Relaxed crystal structures

ZnTlAs (P63/mmc), relaxed in r2SCAN+rVV10:
{"group": "P6_3/mmc", "cell": {"a": 4.168, "c": 9.807}, "sites": [["Zn", "2c", "1/3", "2/3", 0.25], ["Tl", "2a", 0, 0, 0], ["As", "2d", "1/3", "2/3", 0.75]]}

RhGeAs (Pmn21), relaxed in r2SCAN+rVV10:
{"group": "Pmn2_1", "cell": {"a": 2.898, "b": 5.582, "c": 6.209}, "sites": [["Rh", "2a", 0, 0.7449, 0], ["Ge", "2a", 0, 0.9203, 0.3626], ["As", "2a", 0, 0.5846, 0.6264]]}

NiRhAs (P4/nmm), relaxed in r2SCAN+rVV10:
{"group": "P4/nmm", "origin": 2, "cell": {"a": 3.572, "c": 6.093}, "sites": [["Ni", "2a", 0.75, 0.25, 0], ["Rh", "2c", 0.25, 0.25, 0.3615], ["As", "2c", 0.25, 0.25, 0.7491]]}

RhAsTe (Pmn21), relaxed in r2SCAN+rVV10:
{"group": "Pmn2_1", "cell": {"a": 3.893, "b": 5.063, "c": 6.2}, "sites": [["Rh", "2a", 0, 0.7687, 0], ["As", "2a", 0, 0.9668, 0.3647], ["Te", "2a", 0, 0.5467, 0.6207]]}

RhPdAs (P4/nmm), relaxed in r2SCAN+rVV10:
{"group": "P4/nmm", "origin": 2, "cell": {"a": 3.869, "c": 6.152}, "sites": [["Rh", "2a", 0.75, 0.25, 0], ["Pd", "2c", 0.25, 0.25, 0.3704], ["As", "2c", 0.25, 0.25, 0.7585]]}

RhSiAs (Pmn21), relaxed in r2SCAN+rVV10:
{"group": "Pmn2_1", "cell": {"a": 2.847, "b": 5.51, "c": 6.106}, "sites": [["Rh", "2a", 0, 0.7592, 0], ["Si", "2a", 0, 0.9226, 0.3595], ["As", "2a", 0, 0.5905, 0.6172]]}

PtSbAs (Pmn21), relaxed in r2SCAN+rVV10:
{"group": "Pmn2_1", "cell": {"a": 3.975, "b": 6.25, "c": 5.07}, "sites": [["Pt", "2a", 0, 0.762, 0], ["As", "2a", 0, 0.1188, 0.2201], ["Sb", "2a", 0, 0.37, 0.8032]]}

RhSbAs (Pmn21), relaxed in r2SCAN+rVV10:
{"group": "Pmn2_1", "cell": {"a": 3.409, "b": 6.352, "c": 5.445}, "sites": [["Rh", "2a", 0, 0.7662, 0], ["As", "2a", 0, 0.1126, 0.2028], ["Sb", "2a", 0, 0.3806, 0.8279]]}

RhAsTe (Pmn21), relaxed in r2SCAN:
{"group": "Pmn2_1", "cell": {"a": 3.908, "b": 6.229, "c": 5.079}, "sites": [["Rh", "2a", 0, 0.7651, 0], ["As", "2a", 0, 0.1132, 0.2282], ["Te", "2a", 0, 0.3688, 0.808]]}

RhAsTe (P213), relaxed in r2SCAN+rVV10:
{"group": "P2_13", "cell": {"a": 6.181}, "sites": [["Rh", "4a", 0.9892, 0.9892, 0.9892], ["As", "4a", 0.3777, 0.3777, 0.3777], ["Te", "4a", 0.6221, 0.6221, 0.6221]]}

RhAsTe (Pbca), relaxed in r2SCAN+rVV10:
{"group": "Pbca", "cell": {"a": 6.191, "b": 6.285, "c": 12.383}, "sites": [["Rh", "8c", 0.0115, 0.1756, 0.3789], ["As", "8c", 0.8681, 0.3193, 0.0639], ["Te", "8c", 0.1188, 0.0638, 0.1773]]}

RhAsTe (Pca21), relaxed in r2SCAN+rVV10:
{"group": "Pca2_1", "cell": {"a": 6.182, "b": 6.193, "c": 6.184}, "sites": [["Rh", "4a", 0.9891, 0.2651, 0], ["Te", "4a", 0.6187, 0.8638, 0.6153], ["As", "4a", 0.3747, 0.6196, 0.3706]]}
